Relaxed surfaces of BaSrNF (R3m)

Miller indices refer to the conventional cell with roughly a = 3.9 Å, c = 19.1 Å. A slab's termination, or an adsorbate's site, needn't be the most stable one. Unless it was free, the lattice is the bulk crystal's, which may come from another functional.

A (11-20) slab (7 Ba, 7 F, 7 N and 7 Sr atoms), relaxed in r2SCAN+rVV10:
28
Lattice="6.6499 0 0 2.2166 6.4045 0 0 0 27.318" pbc="T T F"
Ba 6.931 5.07 7.733
Sr 2.086 1.339 8.078
F 4.089 2.764 8.22
N 2.254 6.352 8.214
F 1.041 2.999 9.604
N 5.619 6.307 9.631
Sr 5.517 1.434 9.795
Ba 3.421 4.79 9.785
Ba 6.746 4.915 11.685
Sr 2.219 1.309 11.794
F 4.365 2.813 11.798
N 2.22 6.391 11.805
Sr 5.562 1.385 13.659
F 1.159 2.857 13.659
Ba 3.336 4.846 13.659
N 5.535 6.343 13.659
Sr 2.219 1.309 15.524
F 4.365 2.813 15.52
N 2.22 6.391 15.513
Ba 6.746 4.915 15.633
Sr 5.517 1.434 17.522
Ba 3.421 4.79 17.533
F 1.041 2.999 17.714
N 5.619 6.307 17.687
F 4.089 2.764 19.098
N 2.254 6.352 19.104
Sr 2.086 1.339 19.24
Ba 6.931 5.07 19.585

A (11-20) slab (10 Ba, 10 F, 10 N and 10 Sr atoms), relaxed in r2SCAN+rVV10 with the first 16 atoms held:
40
Lattice="6.6499 0 0 2.2166 6.4045 0 0 0 33.077" pbc="T T F"
Sr 5.542 1.374 13.659
F 1.108 2.858 13.659
Ba 3.325 4.894 13.659
N 5.542 6.364 13.659
Sr 2.217 1.374 15.579
F 4.433 2.858 15.579
Ba 6.65 4.894 15.579
N 2.217 6.364 15.579
Sr 5.542 1.374 17.498
F 1.108 2.858 17.498
Ba 3.325 4.894 17.498
N 5.542 6.364 17.498
Sr 2.217 1.374 19.418
F 4.433 2.858 19.418
Ba 6.65 4.894 19.418
N 2.217 6.364 19.418
Ba 6.921 5.091 7.737
Sr 2.076 1.361 8.087
F 4.081 2.786 8.232
N 2.245 6.372 8.227
F 7.675 3.025 9.598
N 5.612 6.327 9.631
Sr 5.506 1.453 9.804
Ba 3.412 4.813 9.795
Ba 6.726 4.926 11.681
N 6.649 0.001 11.823
Sr 2.21 1.342 11.82
F 4.37 2.834 11.823
N 3.324 0.001 21.254
Sr 5.535 1.342 21.257
F 1.045 2.834 21.254
Ba 3.401 4.926 21.396
Sr 2.181 1.453 23.273
Ba 6.737 4.813 23.282
N 2.287 6.327 23.446
F 4.35 3.025 23.479
F 7.406 2.786 24.845
N 5.57 6.372 24.85
Sr 5.401 1.361 24.99
Ba 3.596 5.091 25.34
